Relaxed surfaces of W2Si (I4/mcm)

Miller indices refer to the conventional cell with roughly a = 6.0 Å, c = 4.9 Å. A slab's termination, or an adsorbate's site, needn't be the most stable one. Unless it was free, the lattice is the bulk crystal's, which may come from another functional.

A (211) slab (8 Si and 16 W atoms), relaxed in RPBE:
24
Lattice="4.9122 0 0 -1.177 7.6881 0 0 0 22.9974" pbc="T T F"
Si 1.937 5.129 7.275
W 0.67 0.813 7.819
W -0.569 5.731 7.973
W 2.976 2.813 8.116
Si 0.514 3.37 8.135
W 1.81 7.438 8.402
Si 4.299 1.496 9.79
W 1.882 4.901 9.932
W 1.811 1.898 10.349
W -0.586 6.916 10.26
W 4.294 3.855 10.659
Si 1.865 7.344 10.909
Si 0.625 5.591 12.088
W 4.286 1.393 12.339
W 1.856 3.35 12.649
W 3.076 6.02 12.738
W 1.785 0.347 13.065
Si 4.281 3.752 13.207
W 0.68 5.498 14.595
Si 3.153 1.878 14.862
W 0.691 2.435 14.881
W 3.059 7.205 15.025
W 2.997 4.435 15.178
Si 1.73 0.118 15.723

A (211) slab with H added as an adsorbate (1 H, 16 Si and 32 W atoms), relaxed in RPBE with the first 24 atoms held:
49
Lattice="3.7352 7.6881 0 -6.0893 7.6881 0 0 0 22.9974" pbc="T T F"
Si -2.975 5.129 6.025
Si 1.937 5.129 6.025
W -5.419 8.501 6.569
W -0.507 8.501 6.569
W -0.569 5.731 6.723
W -1.746 13.419 6.723
W -1.936 2.813 6.866
Si 0.514 3.37 6.885
W -3.113 10.501 6.866
Si -0.663 11.058 6.885
W -3.102 7.438 7.152
W 1.81 7.438 7.152
Si -0.614 1.496 8.54
Si -1.791 9.184 8.54
W -3.03 4.901 8.682
W 1.882 4.901 8.682
W -0.586 6.916 9.01
W -1.763 14.604 9.01
W -4.278 9.586 9.099
W 0.634 9.586 9.099
W -0.619 3.855 9.409
W -1.796 11.543 9.409
Si -3.047 7.344 9.659
Si 1.865 7.344 9.659
Si -4.289 5.591 10.834
Si 0.623 5.588 10.849
W -0.627 1.401 11.08
W -1.801 9.079 11.087
W -4.239 11.032 11.396
W 0.676 11.028 11.406
W -1.842 6.019 11.487
W -3.017 13.705 11.489
W -4.309 8.039 11.815
W 0.61 8.03 11.818
Si -1.81 11.438 11.944
Si -0.633 3.757 11.973
W -4.257 5.506 13.339
W 0.664 5.521 13.377
W 0.699 2.432 13.643
Si -2.932 9.557 13.594
Si 1.973 9.59 13.612
W -0.493 10.135 13.639
W 3.071 7.261 13.728
W -1.844 7.215 13.76
W -1.958 4.454 13.929
W -3.078 12.098 13.925
Si -4.352 7.812 14.475
Si 0.556 7.837 14.476
H 1.199 4.167 14.686

A (211) slab with H added as an adsorbate (1 H, 16 Si and 32 W atoms), relaxed in RPBE with the first 24 atoms held:
49
Lattice="3.7352 7.6881 0 -6.0893 7.6881 0 0 0 22.9974" pbc="T T F"
Si -2.975 5.129 6.025
Si 1.937 5.129 6.025
W -5.419 8.501 6.569
W -0.507 8.501 6.569
W -0.569 5.731 6.723
W -1.746 13.419 6.723
W -1.936 2.813 6.866
Si 0.514 3.37 6.885
W -3.113 10.501 6.866
Si -0.663 11.058 6.885
W -3.102 7.438 7.152
W 1.81 7.438 7.152
Si -0.614 1.496 8.54
Si -1.791 9.184 8.54
W -3.03 4.901 8.682
W 1.882 4.901 8.682
W -0.586 6.916 9.01
W -1.763 14.604 9.01
W -4.278 9.586 9.099
W 0.634 9.586 9.099
W -0.619 3.855 9.409
W -1.796 11.543 9.409
Si -3.047 7.344 9.659
Si 1.865 7.344 9.659
Si -4.291 5.593 10.834
Si 0.631 5.587 10.835
W -0.635 1.396 11.083
W -1.805 9.092 11.087
W -4.235 11.017 11.391
W 0.671 11.039 11.395
W -1.839 6.022 11.48
W -3.015 13.697 11.51
W -4.309 8.035 11.812
W 0.61 8.04 11.82
Si -0.639 3.753 11.943
Si -1.817 11.462 11.984
W -4.155 5.506 13.328
W 0.657 5.494 13.322
W 0.692 2.455 13.624
Si 1.983 9.547 13.61
Si -2.925 9.599 13.572
W -0.467 10.148 13.637
W -1.85 7.235 13.755
W 3.083 7.188 13.832
W -1.902 4.407 13.937
W -3.114 12.171 14.006
Si -4.326 7.841 14.462
Si 0.551 7.808 14.483
H -2.919 13.613 15.204

A (211) slab with H added as an adsorbate (1 H, 16 Si and 32 W atoms), relaxed in RPBE with the first 24 atoms held:
49
Lattice="3.7352 7.6881 0 -6.0893 7.6881 0 0 0 22.9974" pbc="T T F"
Si -2.975 5.129 6.025
Si 1.937 5.129 6.025
W -5.419 8.501 6.569
W -0.507 8.501 6.569
W -0.569 5.731 6.723
W -1.746 13.419 6.723
W -1.936 2.813 6.866
Si 0.514 3.37 6.885
W -3.113 10.501 6.866
Si -0.663 11.058 6.885
W -3.102 7.438 7.152
W 1.81 7.438 7.152
Si -0.614 1.496 8.54
Si -1.791 9.184 8.54
W -3.03 4.901 8.682
W 1.882 4.901 8.682
W -0.586 6.916 9.01
W -1.763 14.604 9.01
W -4.278 9.586 9.099
W 0.634 9.586 9.099
W -0.619 3.855 9.409
W -1.796 11.543 9.409
Si -3.047 7.344 9.659
Si 1.865 7.344 9.659
Si -4.284 5.58 10.84
Si 0.631 5.589 10.844
W -0.621 1.389 11.098
W -1.804 9.088 11.083
W -4.224 11.045 11.41
W 0.671 11.032 11.408
W -2.998 13.73 11.449
W -1.834 6.02 11.487
W -4.307 8.028 11.808
W 0.603 8.035 11.812
Si -0.629 3.751 11.965
Si -1.829 11.445 11.991
W -4.255 5.487 13.345
W 0.733 5.482 13.344
W 0.696 2.404 13.624
Si -2.931 9.528 13.569
Si 1.979 9.547 13.617
W -0.483 10.087 13.635
W -1.855 7.175 13.78
W 3.052 7.186 13.763
W -1.928 4.427 13.925
W -3.112 12.041 14.064
Si -4.365 7.787 14.471
Si 0.547 7.79 14.47
H -3.279 11.382 15.68
